Relaxed surfaces of Si3Zr3TeSe2 (Pmmn)

Miller indices refer to the conventional cell with roughly a = 10.8 Å, b = 3.6 Å, c = 9.2 Å. A slab's termination, or an adsorbate's site, needn't be the most stable one. Unless it was free, the lattice is the bulk crystal's, which may come from another functional.

A (001) slab (8 Se, 12 Si, 4 Te and 12 Zr atoms), relaxed in r2SCAN+rVV10:
36
Lattice="3.6189 0 0 0 10.8553 0 0 0 31.0693" pbc="T T F"
Te 0 0 7.407
Se 0 3.662 7.71
Se 0 7.193 7.71
Zr 1.809 1.871 8.811
Zr 1.809 5.428 8.849
Zr 1.809 8.984 8.811
Si 1.809 0 10.928
Si 0 1.799 10.944
Si 0 9.056 10.944
Si 1.809 3.623 10.986
Si 0 5.428 11.012
Si 1.809 7.233 10.986
Zr 0 0 13.119
Zr 0 3.55 13.115
Zr 0 7.305 13.115
Se 1.809 1.801 14.186
Se 1.809 9.054 14.186
Te 1.809 5.428 14.432
Te 0 0 16.637
Se 0 3.627 16.883
Se 0 7.228 16.883
Zr 1.809 1.877 17.954
Zr 1.809 5.428 17.95
Zr 1.809 8.978 17.954
Si 1.809 0 20.058
Si 0 1.805 20.083
Si 1.809 3.628 20.125
Si 0 5.428 20.142
Si 1.809 7.227 20.125
Si 0 9.05 20.083
Zr 0 0 22.22
Zr 0 3.556 22.258
Zr 0 7.299 22.258
Se 1.809 1.765 23.36
Se 1.809 9.09 23.36
Te 1.809 5.428 23.662

A (311) slab (20 Se, 30 Si, 10 Te and 30 Zr atoms), relaxed in r2SCAN+rVV10:
90
Lattice="9.8291 0 0 3.9972 14.8232 0 0 0 27.314" pbc="T T F"
Te 7.536 8.585 7.404
Se 5.985 3.632 7.679
Se 8.632 13.523 7.746
Si 8.656 1.689 7.768
Si 9.898 6.706 7.763
Si 11.92 13.909 7.758
Zr 7.386 5.809 8.242
Zr 6.088 0.972 8.263
Zr 8.684 11.001 8.403
Te 4.774 14.617 8.905
Se 2.111 4.77 9.306
Se 3.522 9.603 9.339
Zr 13.114 12.21 9.438
Zr 10.499 2.594 9.514
Zr 2.024 7.415 9.541
Si 7.909 1.824 10.071
Si 8.545 4.318 10.105
Te 5.308 6.528 10.066
Si 9.208 6.771 10.071
Si 9.911 9.252 10.084
Si 10.595 11.69 10.104
Si 11.271 14.165 10.089
Se 4.161 1.461 10.156
Se 6.846 11.407 10.206
Zr 5.873 3.634 10.506
Zr 7.248 8.68 10.606
Zr 8.589 13.574 10.601
Zr 11.912 9.985 11.846
Zr 9.22 0.216 11.878
Zr 10.566 5.106 11.864
Se 1.045 2.353 12.114
Se 2.373 7.302 12.175
Te 3.948 12.213 12.185
Si 7.813 4.508 12.442
Si 7.16 2.042 12.463
Si 8.502 6.982 12.476
Si 9.212 9.448 12.462
Si 9.898 11.897 12.481
Si 10.54 14.374 12.476
Te 3.914 4.236 12.581
Se 5.489 9.133 12.673
Se 6.812 14.047 12.656
Zr 4.495 1.374 12.951
Zr 5.834 6.433 13.031
Zr 7.174 11.315 13.043
Zr 9.153 2.831 14.271
Zr 10.493 7.713 14.283
Zr 11.832 12.771 14.363
Se 10.839 5.013 14.641
Se 9.515 0.099 14.658
Te 12.413 9.91 14.733
Si 6.429 2.248 14.833
Si 7.825 7.164 14.838
Si 9.785 14.595 14.838
Si 7.115 4.697 14.852
Si 8.514 9.637 14.872
Si 9.167 12.104 14.851
Te 2.55 1.933 15.129
Se 4.125 6.844 15.14
Se 5.453 11.793 15.2
Zr 7.107 13.93 15.436
Zr 4.415 4.161 15.468
Zr 5.761 9.04 15.45
Zr 7.739 0.572 16.713
Zr 9.079 5.465 16.708
Zr 10.454 10.511 16.808
Se 9.481 2.739 17.108
Si 5.732 2.456 17.21
Si 6.416 4.894 17.23
Si 7.119 7.375 17.243
Te 11.019 7.618 17.248
Si 7.783 9.827 17.209
Si 8.418 12.321 17.243
Se 12.166 12.685 17.158
Si 9.053 14.804 17.225
Zr 4.475 6.731 17.773
Zr 5.829 11.552 17.8
Zr 3.213 1.935 17.876
Se 2.976 4.543 17.975
Se 4.387 9.376 18.008
Te 5.721 14.352 18.409
Zr 7.643 3.145 18.911
Zr 8.941 8.337 19.072
Zr 10.239 13.174 19.051
Si 7.672 12.457 19.546
Si 4.407 0.237 19.556
Se 7.695 0.623 19.568
Si 6.429 7.44 19.551
Se 10.342 10.514 19.635
Te 8.792 5.56 19.91

A (311) slab (20 Se, 30 Si, 10 Te and 30 Zr atoms), relaxed in r2SCAN+rVV10:
90
Lattice="9.8291 0 0 3.9972 14.8232 0 0 0 26.252" pbc="T T F"
Te 3.615 4.324 7.364
Se 6.069 14.252 7.54
Se 4.741 9.316 7.58
Zr 1.874 2.055 7.749
Zr 3.305 7.133 7.868
Zr 4.721 11.97 7.921
Te 8.065 11.097 8.188
Si 9.144 1.475 8.297
Si 9.856 3.971 8.301
Si 10.521 6.415 8.276
Si 11.17 8.956 8.291
Si 11.859 11.369 8.312
Si 12.521 13.833 8.297
Se 5.657 1.116 8.494
Se 6.931 6.052 8.464
Zr 8.53 8.234 8.826
Zr 7.173 3.35 8.913
Zr 9.884 13.298 8.923
Zr 4.692 14.592 10.028
Zr 2.042 4.787 10.063
Zr 3.384 9.686 10.109
Te 2.656 1.944 10.407
Se 3.736 6.927 10.385
Se 5.107 11.876 10.454
Si 8.549 1.679 10.69
Si 9.198 4.119 10.667
Si 9.853 6.639 10.66
Si 10.492 9.082 10.656
Si 11.189 11.568 10.672
Si 11.87 14.01 10.696
Te 6.612 8.825 10.861
Se 5.498 3.809 10.959
Se 8.182 13.69 10.962
Zr 7.166 5.973 11.218
Zr 5.816 1.073 11.28
Zr 8.501 11.007 11.275
Zr 2.01 7.405 12.536
Zr 3.33 12.301 12.521
Zr 10.503 2.518 12.56
Se 2.332 4.672 12.773
Se 3.66 9.604 12.821
Te 5.23 14.495 12.861
Si 7.844 1.85 13.129
Si 8.483 4.346 13.123
Si 9.137 6.809 13.107
Si 9.822 9.283 13.112
Si 10.502 11.737 13.14
Si 11.188 14.211 13.145
Te 5.265 6.524 13.391
Se 6.835 11.416 13.431
Se 4.166 1.524 13.479
Zr 5.824 3.678 13.692
Zr 7.166 8.718 13.731
Zr 8.485 13.614 13.716
Zr 9.162 0.224 15.034
Zr 10.511 5.123 14.972
Zr 11.823 10.012 14.977
Se 1 2.388 15.293
Se 2.313 7.33 15.29
Te 3.883 12.195 15.391
Si 7.13 2.077 15.585
Si 7.778 4.517 15.562
Si 8.455 7.01 15.556
Si 9.136 9.452 15.58
Si 9.832 11.938 15.596
Si 10.472 14.381 15.592
Te 3.842 4.252 15.845
Se 5.389 9.144 15.798
Se 6.759 14.093 15.867
Zr 7.112 11.333 16.143
Zr 4.456 1.409 16.189
Zr 5.803 6.428 16.224
Zr 9.155 2.846 17.339
Zr 10.44 7.722 17.329
Zr 11.795 12.786 17.426
Se 9.396 0.145 17.788
Se 10.67 5.08 17.758
Si 8.465 9.651 17.94
Si 6.472 2.225 17.951
Si 7.183 4.721 17.955
Si 7.803 7.187 17.955
Si 9.154 12.064 17.961
Si 9.804 14.604 17.976
Te 12.259 9.922 18.064
Zr 5.774 9.05 18.331
Zr 7.191 13.886 18.384
Zr 4.625 4.141 18.503
Se 4.426 6.767 18.712
Se 5.754 11.703 18.672
Te 2.884 1.872 18.887

A (310) slab (20 Se, 30 Si, 10 Te and 30 Zr atoms), relaxed in r2SCAN+rVV10:
90
Lattice="9.1387 0 0 0 15.3527 0 0 0 27.8844" pbc="T T F"
Te 2.711 5.129 7.001
Se 2.708 10.264 7.318
Se 2.671 15.289 7.257
Zr 1.948 2.459 7.735
Zr 2.015 7.76 7.838
Zr 2.018 12.779 7.866
Si 9.042 1.244 8.949
Si 9.089 3.842 8.935
Si 9.085 6.362 8.92
Si 9.055 9.004 8.949
Si 9.045 14.075 8.944
Si 9.056 11.486 8.959
Te 5.724 10.246 9.839
Te 3.572 2.563 9.984
Se 5.969 5.102 10.042
Zr 2.133 5.149 10.115
Zr 6.966 7.614 10.131
Se 3.298 7.656 10.067
Se 3.324 12.799 10.089
Zr 2.114 15.309 10.078
Se 6.007 15.338 10.06
Zr 6.941 2.546 10.219
Zr 2.183 10.234 10.156
Zr 6.955 12.846 10.235
Si 0.015 1.287 11.41
Si 0.003 3.814 11.387
Si 9.122 6.414 11.392
Si 9.107 8.939 11.397
Si 9.125 11.522 11.403
Si 0.004 14.057 11.419
Te 3.494 0.004 12.639
Se 3.232 5.114 12.62
Zr 6.957 5.074 12.621
Zr 2.16 12.747 12.643
Zr 2.158 2.603 12.689
Se 5.909 2.551 12.697
Zr 2.171 7.673 12.671
Te 5.654 7.684 12.662
Se 3.259 10.229 12.665
Zr 6.952 10.28 12.678
Se 5.905 12.787 12.686
Zr 6.938 15.346 12.686
Si 0.013 1.272 13.942
Si 9.125 3.843 13.942
Si 9.111 6.395 13.933
Si 9.127 8.958 13.933
Si 0.012 11.51 13.951
Si 0.028 14.073 13.952
Zr 6.981 2.512 15.195
Se 3.23 2.564 15.188
Zr 2.201 5.122 15.198
Te 5.644 5.111 15.246
Se 3.234 7.681 15.198
Zr 6.979 7.721 15.241
Zr 2.186 10.188 15.207
Se 5.88 10.239 15.219
Te 3.485 12.783 15.223
Zr 6.968 12.795 15.214
Zr 2.182 0.042 15.264
Se 5.907 0.002 15.265
Si 9.136 1.301 16.498
Si 9.124 3.828 16.475
Si 9.135 6.411 16.466
Si 0.014 8.946 16.482
Si 0.031 11.529 16.488
Si 0.017 14.054 16.492
Zr 2.184 7.622 17.65
Zr 2.197 2.569 17.665
Zr 6.955 10.234 17.729
Se 3.17 0.013 17.843
Se 3.132 5.13 17.825
Zr 7.024 5.159 17.806
Se 5.815 7.669 17.795
Se 5.841 12.812 17.818
Zr 2.173 12.854 17.753
Zr 7.006 15.319 17.769
Te 5.567 2.552 17.9
Te 3.415 10.222 18.046
Si 0.05 1.273 18.95
Si 0.097 3.871 18.935
Si 0.094 6.392 18.94
Si 0.082 8.982 18.926
Si 0.084 11.464 18.936
Si 0.054 14.106 18.965
Zr 7.12 7.689 20.019
Zr 7.123 12.708 20.047
Zr 7.191 2.656 20.15
Se 6.468 5.179 20.627
Se 6.43 10.204 20.567
Te 6.428 15.339 20.883

A (211) slab (16 Se, 24 Si, 8 Te and 24 Zr atoms), relaxed in r2SCAN+rVV10:
72
Lattice="9.8291 0 0 2.6648 12.7719 0 0 0 26.8119" pbc="T T F"
Se 4.759 12.701 7.348
Zr 3.446 10.613 8.022
Si 11.06 12.386 8.059
Se 3.432 7.945 8.205
Te 6.704 9.758 8.46
Si 10.52 10.08 8.582
Zr 8.545 11.96 8.797
Zr 1.991 5.883 8.916
Si 9.83 7.72 8.964
Te 2.411 3.11 9.068
Si 9.195 5.24 9.439
Zr 0.659 0.81 9.487
Zr 7.203 7.126 9.645
Se 5.599 4.95 9.693
Si 8.541 2.853 9.896
Si 7.848 0.434 10.314
Se 3.734 11.043 10.527
Se 4.205 0.196 10.615
Zr 5.861 2.429 10.642
Zr 2.063 8.796 10.636
Si 9.849 10.761 10.838
Si 9.166 8.316 11.27
Se 2.411 6.17 11.435
Zr 10.567 3.99 11.508
Te 5.27 8.121 11.524
Zr 7.17 10.344 11.492
Si 8.535 5.919 11.74
Si 7.874 3.466 12.221
Te 1.249 1.272 12.31
Zr 5.822 5.388 12.41
Zr 11.816 11.85 12.467
Se 4.133 3.239 12.591
Si 7.193 1.075 12.716
Si 9.163 11.416 13.184
Se 2.324 9.262 13.304
Zr 4.477 0.592 13.363
Zr 10.518 7.042 13.449
Se 5.507 11.144 13.508
Si 8.496 8.991 13.628
Si 7.801 6.559 14.096
Se 1.033 4.395 14.221
Zr 5.844 8.556 14.345
Zr 9.172 2.247 14.402
Te 3.917 6.363 14.502
Si 7.121 4.169 14.591
Si 6.46 1.715 15.072
Zr 4.428 3.644 15.304
Zr 10.489 10.062 15.32
Te 12.39 12.286 15.288
Se 2.755 1.465 15.377
Si 8.494 12.091 15.542
Si 7.811 9.646 15.974
Zr 9.134 5.205 16.169
Se 10.79 7.438 16.197
Zr 5.768 11.61 16.176
Se 4.097 9.363 16.285
Si 7.147 7.201 16.498
Si 6.454 4.782 16.916
Se 9.395 2.685 17.119
Zr 7.792 0.509 17.167
Zr 4.506 6.824 17.325
Si 5.8 2.395 17.373
Te 2.754 4.525 17.743
Si 7.829 12.687 17.848
Zr 3.175 1.751 17.896
Zr 9.115 8.446 18.015
Si 7.139 10.327 18.23
Te 10.956 10.649 18.351
Se 4.398 12.461 18.607
Si 6.599 8.02 18.753
Zr 4.384 9.794 18.79
Se 3.071 7.705 19.464

A (011) slab (16 Se, 24 Si, 8 Te and 24 Zr atoms), relaxed in r2SCAN+rVV10 with the first 27 atoms held:
72
Lattice="9.8291 0 0 0 10.8553 0 0 0 28.4588" pbc="T T F"
Si 7.15 1.799 12.046
Si 7.15 9.057 12.046
Si 7.187 5.428 12.06
Zr 9.169 0 12.845
Zr 9.156 3.554 12.84
Zr 9.156 7.301 12.84
Zr 4.506 1.873 12.945
Zr 4.494 5.428 12.94
Zr 4.506 8.982 12.945
Si 6.475 0 13.725
Si 6.512 3.629 13.739
Si 6.512 7.226 13.739
Te 2.61 0 14.14
Se 2.835 3.625 14.229
Se 2.835 7.23 14.229
Se 9.495 1.803 14.92
Se 9.495 9.053 14.92
Te 9.72 5.428 15.01
Si 5.818 1.799 15.41
Si 5.855 5.428 15.425
Si 5.818 9.057 15.41
Zr 7.836 0 16.21
Zr 7.824 3.554 16.205
Zr 7.824 7.301 16.205
Zr 3.174 1.873 16.31
Zr 3.161 5.428 16.305
Zr 3.174 8.982 16.31
Te 0.384 5.435 7.204
Se 5.458 7.082 7.617
Se 2.122 1.856 8.08
Se 2.135 8.998 8.12
Si 8.345 1.757 8.737
Si 8.401 9.095 8.769
Si 8.387 5.433 8.903
Zr 0.63 3.463 9.451
Zr 0.648 7.406 9.461
Zr 5.812 8.871 9.526
Zr 0.736 10.853 9.467
Zr 5.805 5.533 9.629
Zr 5.846 1.857 9.67
Si 7.86 3.573 10.324
Si 7.815 10.847 10.322
Si 7.869 7.28 10.375
Te 3.921 10.824 10.642
Se 4.164 3.655 10.774
Se 4.119 7.222 10.903
Te 1.246 5.42 11.536
Se 0.985 1.787 11.571
Se 0.997 9.071 11.591
Si 5.149 0.001 17.041
Si 5.185 3.627 17.052
Si 5.172 7.222 17.05
Te 1.284 0.023 17.561
Se 1.531 3.589 17.62
Se 1.503 7.259 17.704
Se 8.196 1.808 18.331
Se 8.145 9.027 18.322
Te 8.437 5.463 18.551
Si 4.472 1.79 18.801
Si 4.503 5.417 18.801
Si 4.463 9.069 18.804
Zr 6.509 0.004 19.427
Zr 6.465 3.561 19.434
Zr 6.396 7.283 19.427
Zr 1.889 5.298 19.607
Zr 1.908 9.115 19.692
Zr 1.838 1.874 19.782
Si 3.984 0.005 20.394
Si 4.003 3.596 20.381
Si 3.921 7.226 20.427
Se 0.518 3.739 21.158
Te 0.102 10.668 21.225

A (010) slab (16 Se, 24 Si, 8 Te and 24 Zr atoms), relaxed in r2SCAN+rVV10:
72
Lattice="9.1387 0 0 0 10.8553 0 0 0 31.2851" pbc="T T F"
Te 8.232 0 7.337
Se 6.24 3.618 7.521
Se 6.24 7.237 7.521
Zr 7.168 2.02 9.217
Zr 7.168 8.836 9.217
Zr 7.096 5.428 9.297
Si 0.507 0 9.408
Si 0.237 3.68 9.444
Si 0.237 7.175 9.444
Te 5.593 0 10.724
Si 0.062 1.807 11.08
Se 5.917 3.659 11.063
Si 0.078 5.428 11.14
Se 5.917 7.196 11.063
Si 0.062 9.048 11.08
Zr 2.143 3.565 11.254
Zr 2.143 7.29 11.254
Zr 2.206 0 11.354
Si 9.108 0 12.942
Zr 6.997 1.86 12.87
Te 3.524 5.428 12.936
Zr 7 5.428 12.947
Zr 6.997 8.995 12.87
Se 3.304 1.82 12.975
Si 0.027 3.627 12.978
Si 0.027 7.228 12.978
Se 3.304 9.035 12.975
Te 5.688 0 14.683
Si 9.118 1.801 14.714
Se 5.934 3.615 14.713
Si 0.038 5.428 14.735
Se 5.934 7.24 14.713
Si 9.118 9.054 14.714
Zr 2.141 0 14.774
Zr 2.143 3.56 14.772
Zr 2.143 7.295 14.772
Zr 6.995 1.868 16.513
Zr 6.998 5.428 16.511
Zr 6.995 8.988 16.513
Si 9.1 0 16.551
Se 3.205 1.813 16.572
Si 0.02 3.627 16.571
Te 3.451 5.428 16.602
Si 0.02 7.229 16.571
Se 3.205 9.043 16.572
Zr 2.139 0 18.338
Te 5.615 0 18.349
Si 9.111 1.8 18.307
Se 5.835 3.607 18.31
Si 0.031 5.428 18.343
Se 5.835 7.248 18.31
Si 9.111 9.055 18.307
Zr 2.141 3.568 18.415
Zr 2.141 7.288 18.415
Zr 6.932 5.428 19.931
Zr 6.995 1.862 20.031
Zr 6.995 8.993 20.031
Si 9.061 0 20.145
Se 3.222 1.769 20.222
Si 9.077 3.621 20.205
Si 9.077 7.235 20.205
Se 3.222 9.087 20.222
Te 3.546 5.428 20.561
Si 8.902 1.748 21.841
Si 8.902 9.108 21.841
Si 8.632 5.428 21.877
Zr 2.043 0 21.988
Zr 1.97 3.408 22.068
Zr 1.97 7.447 22.068
Se 2.899 1.809 23.764
Se 2.899 9.046 23.764
Te 0.907 5.428 23.948

A (111) slab (16 Se, 24 Si, 8 Te and 24 Zr atoms), relaxed in r2SCAN+rVV10:
72
Lattice="9.8291 0 0 1.3324 11.3648 0 0 0 27.7349" pbc="T T F"
Se 2.112 0.773 7.373
Si 9.152 5.735 7.725
Te 1.694 4.633 7.809
Zr 7.524 8.002 7.976
Si 8.407 0.663 8.088
Se 5.793 6.077 8.428
Zr 2.053 10.262 8.484
Zr 5.92 0.461 8.962
Te 5.386 9.643 9.118
Si 9.215 9.857 9.078
Zr 0.677 2.175 9.204
Si 8.508 4.122 9.236
Se 2.22 7.834 9.518
Zr 5.885 3.947 10.044
Si 7.891 1.943 10.11
Si 8.566 7.631 10.302
Zr 0.687 5.759 10.361
Se 4.178 1.859 10.471
Se 2.392 11.295 10.807
Zr 5.887 7.292 10.916
Si 8.523 11.065 11.226
Si 7.896 5.386 11.264
Zr 10.577 9.126 11.505
Se 4.131 5.268 11.596
Te 1.269 3.323 11.822
Zr 5.852 10.888 12.001
Si 7.21 3.186 12.325
Si 7.826 8.874 12.277
Zr 9.169 1.192 12.526
Te 3.944 8.755 12.549
Se 1.037 6.783 12.905
Zr 4.476 2.923 13.087
Si 6.512 0.955 13.328
Si 7.159 6.65 13.345
Zr 9.194 4.733 13.63
Se 2.824 0.808 13.739
Se 10.839 10.262 13.996
Zr 4.469 6.337 14.105
Si 6.503 4.42 14.39
Si 7.15 10.115 14.407
Zr 9.186 8.148 14.648
Se 2.797 4.287 14.83
Te 9.718 2.315 15.186
Zr 4.493 9.878 15.209
Si 6.452 7.884 15.41
Si 5.836 2.196 15.458
Zr 7.811 0.182 15.734
Te 2.564 7.748 15.913
Se 9.531 5.802 16.139
Zr 3.085 1.944 16.23
Si 5.14 0.005 16.509
Si 5.767 5.684 16.471
Zr 7.775 3.778 16.819
Se 2.774 11.14 16.928
Se 9.485 9.212 17.264
Si 5.096 3.439 17.433
Zr 3.146 5.311 17.374
Si 5.771 9.127 17.625
Zr 7.777 7.123 17.691
Se 1.613 3.236 18.216
Si 5.154 6.948 18.499
Zr 3.156 8.895 18.531
Te 8.276 1.427 18.617
Si 4.447 1.213 18.657
Zr 7.743 10.609 18.773
Zr 1.78 0.808 19.251
Se 7.869 4.993 19.307
Si 5.255 10.407 19.647
Zr 6.138 3.068 19.759
Te 2.139 6.437 19.926
Si 4.51 5.336 20.01
Se 1.721 10.297 20.361

A (111) slab (16 Se, 24 Si, 8 Te and 24 Zr atoms), relaxed in r2SCAN+rVV10 with the first 34 atoms held:
72
Lattice="9.8291 0 0 1.3324 11.3648 0 0 0 30.1223" pbc="T T F"
Zr 4.494 2.929 12.162
Si 6.512 0.974 12.393
Si 7.15 6.66 12.383
Zr 9.156 4.748 12.622
Se 2.835 0.825 12.86
Se 10.827 10.245 12.981
Zr 4.506 6.323 13.219
Si 7.15 10.096 13.448
Si 6.512 4.41 13.458
Zr 9.169 8.141 13.679
Se 2.835 4.269 13.928
Te 9.72 2.316 14.139
Zr 4.506 9.901 14.329
Si 5.855 2.193 14.536
Si 6.475 7.881 14.519
Zr 7.824 0.173 14.726
Te 2.61 7.758 14.916
Se 9.495 5.805 15.127
Zr 3.161 1.933 15.376
Si 5.818 5.664 15.596
Si 6.512 11.343 15.607
Zr 7.824 3.752 15.835
Se 2.835 11.194 16.074
Se 9.495 9.249 16.195
Zr 3.174 5.326 16.433
Si 5.18 3.414 16.672
Si 5.818 9.1 16.662
Zr 7.836 7.145 16.892
Se 1.503 3.273 17.142
Te 8.388 1.32 17.353
Zr 3.174 8.905 17.542
Si 4.522 1.197 17.75
Si 5.143 6.885 17.733
Zr 7.824 10.542 17.94
Se 5.725 5.915 7.531
Zr 5.98 0.417 8.105
Te 5.395 9.769 8.329
Si 9.189 9.879 8.333
Se 2.141 7.706 8.622
Zr 5.85 3.975 9.134
Si 7.851 1.948 9.318
Si 8.499 7.681 9.253
Se 4.205 1.863 9.551
Zr 10.513 5.896 9.61
Zr 5.817 7.302 9.87
Si 7.852 5.443 10.291
Si 8.546 11.106 10.291
Zr 10.537 9.026 10.53
Te 1.129 3.257 10.6
Se 4.14 5.256 10.725
Zr 5.838 10.898 11.068
Si 7.8 8.842 11.313
Si 7.227 3.186 11.362
Zr 9.156 1.216 11.573
Te 3.916 8.791 11.597
Se 1.058 6.753 12.036
Zr 1.891 0.887 18.437
Te 1.481 6.803 18.53
Se 8.194 4.739 18.555
Si 5.211 10.311 18.75
Si 4.485 4.663 18.869
Zr 6.414 2.663 19.027
Se 8.248 8.251 19.361
Zr 1.943 4.231 19.458
Si 4.517 8.128 19.705
Si 3.743 2.297 19.925
Zr 6.473 6.292 20.029
Se 2.2 10.781 20.282
Te 6.799 0.376 20.738
Si 3.148 0.01 20.802
Zr 6.474 9.394 21.02
Se 6.689 7.212 22.439

A (111) slab (24 Se, 36 Si, 12 Te and 36 Zr atoms), relaxed in r2SCAN+rVV10 with the first 34 atoms held:
108
Lattice="9.8291 0 0 1.3324 11.3648 0 0 0 36.5499" pbc="T T F"
Zr 3.161 1.933 15.376
Si 5.818 5.664 15.596
Si 6.512 11.343 15.607
Zr 7.824 3.752 15.835
Se 2.835 11.194 16.074
Se 9.495 9.249 16.195
Zr 3.174 5.326 16.433
Si 5.18 3.414 16.672
Si 5.818 9.1 16.662
Zr 7.836 7.145 16.892
Se 1.503 3.273 17.142
Te 8.388 1.32 17.353
Zr 3.174 8.905 17.542
Si 4.522 1.197 17.75
Si 5.143 6.885 17.733
Zr 7.824 10.542 17.94
Te 1.278 6.762 18.129
Se 8.162 4.809 18.341
Zr 1.829 0.937 18.59
Si 4.485 4.668 18.81
Si 5.18 10.347 18.821
Zr 6.491 2.755 19.049
Se 1.503 10.198 19.288
Se 8.162 8.253 19.408
Zr 1.841 4.33 19.647
Si 3.847 2.418 19.886
Si 4.485 8.104 19.875
Zr 6.504 6.149 20.106
Se 10 2.277 20.355
Te 7.055 0.324 20.567
Zr 1.841 7.909 20.756
Si 3.81 5.889 20.946
Si 3.19 0.201 20.964
Zr 6.491 9.546 21.154
Se 5.768 5.897 7.535
Zr 6.025 0.43 8.123
Te 5.469 9.752 8.314
Si 9.248 9.915 8.378
Se 2.175 7.702 8.642
Zr 5.885 3.967 9.151
Si 7.888 1.949 9.345
Si 8.533 7.686 9.283
Se 4.231 1.861 9.553
Zr 0.721 5.896 9.64
Zr 5.851 7.291 9.87
Si 7.892 5.424 10.306
Si 8.566 11.121 10.327
Te 1.144 3.248 10.594
Zr 10.569 9.019 10.556
Se 4.153 5.249 10.718
Zr 5.866 10.894 11.057
Si 7.825 8.842 11.325
Si 7.249 3.185 11.392
Zr 9.184 1.219 11.607
Te 3.935 8.791 11.574
Se 1.077 6.747 12.07
Zr 4.505 2.923 12.169
Si 6.52 0.979 12.441
Si 7.164 6.65 12.37
Zr 9.206 4.713 12.652
Se 2.834 0.819 12.798
Se 10.874 10.254 12.995
Zr 4.494 6.334 13.205
Si 7.153 10.097 13.449
Si 6.514 4.429 13.485
Zr 9.17 8.144 13.72
Se 2.834 4.263 13.911
Te 9.761 2.321 14.177
Zr 4.507 9.901 14.302
Si 5.859 2.189 14.545
Si 6.468 7.877 14.511
Zr 7.837 0.166 14.739
Te 2.633 7.766 14.925
Se 9.502 5.8 15.152
Te 9.741 5.764 21.343
Se 6.83 3.807 21.607
Zr 1.824 11.306 21.739
Si 3.148 3.655 22.019
Si 3.851 9.348 22.021
Zr 5.15 1.742 22.309
Se 9.928 9.19 22.378
Se 6.842 7.254 22.669
Zr 0.458 3.371 22.845
Si 3.149 7.092 23.03
Si 2.471 1.44 23.118
Zr 5.156 5.141 23.318
Se 8.564 1.308 23.449
Zr 10.268 6.962 23.933
Te 7.069 10.673 23.914
Si 2.42 4.894 24.097
Si 3.153 10.587 24.117
Zr 5.131 8.568 24.396
Zr 10.313 10.269 24.753
Te 8.593 4.841 24.949
Se 5.492 2.749 25.021
Si 2.505 8.329 25.101
Si 1.731 2.675 25.291
Zr 3.674 0.683 25.47
Zr 8.982 2.239 25.786
Se 5.525 6.269 25.795
Si 1.79 6.146 26.063
Si 0.969 0.309 26.26
Zr 3.723 4.315 26.436
Se 9.28 8.643 26.478
Si 1.681 9.339 27.133
Te 5.329 9.773 27.211
Zr 3.711 7.407 27.419
Se 3.898 5.233 28.849

A (110) slab (16 Se, 24 Si, 8 Te and 24 Zr atoms), relaxed in r2SCAN+rVV10 with the first 26 atoms held:
72
Lattice="9.1387 0 0 0 11.4426 0 0 0 29.8729" pbc="T T F"
Si 0.015 1.726 12.651
Si 9.124 7.447 12.651
Te 3.465 3.432 13.22
Zr 6.983 3.432 13.22
Zr 2.156 9.154 13.22
Te 5.673 9.154 13.22
Si 0.015 5.139 13.789
Si 9.124 10.86 13.789
Zr 2.142 1.083 14.344
Zr 6.996 6.804 14.344
Se 5.916 1.15 14.366
Se 3.223 6.871 14.366
Si 0.025 2.86 14.936
Si 9.114 8.581 14.936
Zr 2.142 4.637 15.529
Se 5.916 4.57 15.507
Se 3.223 10.292 15.507
Zr 6.996 10.358 15.529
Si 0.015 0.581 16.084
Si 9.124 6.303 16.084
Te 3.465 2.288 16.653
Zr 6.983 2.288 16.653
Zr 2.156 8.009 16.653
Te 5.673 8.009 16.653
Si 0.015 3.994 17.222
Si 9.124 9.715 17.222
Se 6.393 3.398 7.463
Si 0.875 0.914 8.458
Zr 7.177 1.323 8.756
Zr 2.044 6.964 8.927
Si 9.137 8.549 9.294
Si 0.116 2.964 9.386
Te 3.255 4.504 9.434
Te 5.782 10.287 9.363
Zr 7.076 4.417 9.8
Zr 2.071 10.339 9.938
Si 9.113 6.306 10.344
Si 9.094 0.534 10.569
Se 5.876 2.264 10.914
Se 3.324 8.027 10.87
Zr 6.996 8.021 10.926
Zr 2.14 2.222 10.965
Si 9.093 9.705 11.523
Si 0.071 3.993 11.587
Se 5.908 5.72 11.964
Se 3.275 11.438 12.049
Zr 6.922 0.034 12.076
Zr 2.166 5.747 12.075
Zr 6.982 5.685 17.818
Se 3.249 5.754 17.811
Zr 2.173 11.397 17.826
Se 5.819 11.399 17.769
Si 0.05 1.718 18.308
Si 9.117 7.429 18.368
Se 5.814 3.448 18.895
Zr 6.979 9.15 18.904
Zr 2.26 3.507 19.015
Se 3.236 9.147 18.974
Si 0.003 5.163 19.56
Si 9.03 10.896 19.568
Zr 6.93 1.219 19.865
Zr 2.199 6.867 20.142
Te 3.493 1.066 20.37
Si 0.047 2.857 20.449
Te 5.962 6.863 20.434
Si 9.046 8.617 20.49
Zr 7.019 4.256 21.052
Zr 2.02 10.173 21.181
Se 3.071 4.643 21.253
Si 9.13 0.917 21.727
Se 2.931 8.187 22.41
Se 6.946 1.748 22.474
